Relaxed crystal structures

Ga4Ti3O12 (C2/m), relaxed in r2SCAN:
{"group": "C2/m", "cell": {"a": 13.957, "b": 2.99, "c": 10.391, "beta": 107.39}, "sites": [["Ti", "2a", 0, 0, 0], ["Ti", "4i", 0.5702, 0, 0.7263], ["Ga", "4i", 0.8519, 0, 0.5242], ["Ga", "4i", 0.7051, 0, 0.2095], ["O", "4i", 0.7073, 0, 0.3902], ["O", "4i", 0.3848, 0, 0.4282], ["O", "4i", 0.8345, 0, 0.2], ["O", "4i", 0.8599, 0, 0.8732], ["O", "4i", 0.9795, 0, 0.6645], ["O", "4i", 0.5332, 0, 0.901]]}

Ga4Ti5O16 (C2/m), relaxed in r2SCAN:
{"group": "C2/m", "cell": {"a": 17.917, "b": 2.982, "c": 10.355, "beta": 103.26}, "sites": [["Ti", "2a", 0, 0, 0], ["Ti", "4i", 0.443, 0, 0.6763], ["Ti", "4i", 0.8835, 0, 0.3546], ["Ga", "4i", 0.3297, 0, 0.0471], ["Ga", "4i", 0.2133, 0, 0.257], ["O", "4i", 0.2156, 0, 0.0782], ["O", "4i", 0.8512, 0, 0.1685], ["O", "4i", 0.312, 0, 0.361], ["O", "4i", 0.3354, 0, 0.7055], ["O", "4i", 0.4299, 0, 0.006], ["O", "4i", 0.9667, 0, 0.8022], ["O", "4i", 0.9145, 0, 0.5544], ["O", "4i", 0.5465, 0, 0.6476]]}

Ga4Ti7O20 (C2/m), relaxed in r2SCAN:
{"group": "C2/m", "cell": {"a": 23.089, "b": 2.979, "c": 10.321, "beta": 111.03}, "sites": [["Ti", "2a", 0, 0, 0], ["Ti", "4i", 0.4497, 0, 0.2581], ["Ti", "4i", 0.9083, 0, 0.5281], ["Ti", "4i", 0.3588, 0, 0.786], ["Ga", "4i", 0.8131, 0, 0.0338], ["Ga", "4i", 0.7202, 0, 0.7016], ["O", "4i", 0.7225, 0, 0.885], ["O", "4i", 0.3319, 0, 0.9376], ["O", "4i", 0.8005, 0, 0.703], ["O", "4i", 0.8198, 0, 0.3856], ["O", "4i", 0.8944, 0, 0.1803], ["O", "4i", 0.4254, 0, 0.4219], ["O", "4i", 0.3852, 0, 0.6188], ["O", "4i", 0.9925, 0, 0.659], ["O", "4i", 0.4786, 0, 0.0976], ["O", "4i", 0.9149, 0, 0.8608]]}

Ga2Ti2O7 (C2/m), relaxed in r2SCAN:
{"group": "C2/m", "cell": {"a": 14.012, "b": 2.993, "c": 13.098, "beta": 108.42}, "sites": [["Ti", "4i", 0.2738, 0, 0.1031], ["Ti", "4i", 0.968, 0, 0.3211], ["Ga", "4i", 0.3398, 0, 0.4795], ["Ga", "4i", 0.3389, 0, 0.7325], ["O", "4i", 0.6872, 0, 0.023], ["O", "4i", 0.2581, 0, 0.5876], ["O", "4i", 0.9176, 0, 0.5559], ["O", "4i", 0.4714, 0, 0.7373], ["O", "4i", 0.189, 0, 0.2031], ["O", "4i", 0.4037, 0, 0.3681], ["O", "4i", 0.8523, 0, 0.178]]}

Ga2Ti2O7 (I4/m), relaxed in r2SCAN:
{"group": "I4/m", "cell": {"a": 18.214, "c": 2.99}, "sites": [["Ti", "8h", 0.3819, 0.0445, 0], ["Ti", "8h", 0.4616, 0.2755, 0], ["Ga", "8h", 0.1913, 0.2973, 0], ["Ga", "8h", 0.162, 0.1167, 0], ["O", "8h", 0.2353, 0.1893, 0], ["O", "8h", 0.3688, 0.232, 0], ["O", "8h", 0.0704, 0.1599, 0], ["O", "8h", 0.3277, 0.4388, 0], ["O", "8h", 0.1515, 0.3962, 0], ["O", "8h", 0.2825, 0.9963, 0], ["O", "8h", 0.4791, 0.0894, 0]]}
